Relaxed point defects in TiPtNi2 (P4/mmm)

Each is one defect in a periodic cell, named by the atoms that it adds and removes. Nearby atoms may have rearranged, and its site needn't be the most stable one. Unless it was free, the lattice is the bulk crystal's, which may come from another functional.

One Ni vacancy (Ni31Pt16Ti16), relaxed in r2SCAN:
63
Lattice="0 7.4149 -7.382 7.4149 0 -7.382 0 -7.4149 -7.382" pbc="T T T"
Pt 5.568 -1.851 -18.453
Ni 5.569 -3.709 -16.598
Ni 1.846 0.001 -16.598
Ni 5.569 0.001 -16.621
Pt 5.568 -1.856 -14.766
Ti 3.714 -0.008 -14.768
Pt 5.562 1.854 -14.769
Pt 5.568 5.564 -14.766
Pt 5.57 -5.561 -14.743
Ti 0 0.041 -14.713
Pt 1.845 1.854 -14.743
Ni 3.715 -5.561 -12.919
Ni 5.532 -3.69 -12.919
Ni 3.707 -1.854 -12.919
Ni 0 -1.831 -12.919
Ni 1.883 -0.017 -12.919
Ni 5.564 0 -12.919
Ni 3.7 1.854 -12.919
Ni 1.883 3.725 -12.919
Ni 5.564 3.708 -12.919
Pt 1.853 -5.561 -11.068
Pt 5.57 -5.561 -11.095
Ti 0 -3.707 -11.069
Ti 3.701 -3.699 -11.069
Pt 1.847 -1.851 -11.071
Pt 5.568 -1.856 -11.071
Ti 0 0.041 -11.124
Ti 3.714 -0.008 -11.069
Pt 1.845 1.854 -11.095
Pt 5.562 1.854 -11.068
Ti 3.714 3.716 -11.069
Ti 3.701 7.407 -11.069
Ni 0 -5.561 -9.206
Ni 3.707 -5.561 -9.228
Ni 1.846 -3.709 -9.216
Ni 5.569 -3.709 -9.239
Ni 0 -1.854 -9.228
Ni 3.707 -1.854 -9.228
Ni 1.846 0.001 -9.239
Ni 5.569 0.001 -9.216
Ni 0 1.854 -9.249
Ni 3.707 1.854 -9.228
Ni 1.846 3.706 -9.239
Ni 3.707 5.561 -9.228
Ti 3.714 -3.699 -7.386
Pt 1.847 -1.856 -7.384
Ti 0 -0.001 -7.386
Ti 3.701 -0.008 -7.386
Pt 1.853 1.854 -7.387
Ti 0 3.708 -7.386
Ti 3.701 3.716 -7.386
Pt 1.847 5.564 -7.384
Ti 0 -3.749 -7.331
Ni 0 -1.877 -5.537
Ni 3.707 -1.854 -5.537
Ni 1.851 0 -5.537
Ni 5.532 -0.017 -5.537
Ni 0 1.854 -5.537
Ni 1.851 3.708 -5.537
Ti 0 -3.749 -3.742
Pt 1.847 -1.856 -3.689
Ti 0 -0.001 -3.687
Ni 0 -1.854 -1.846
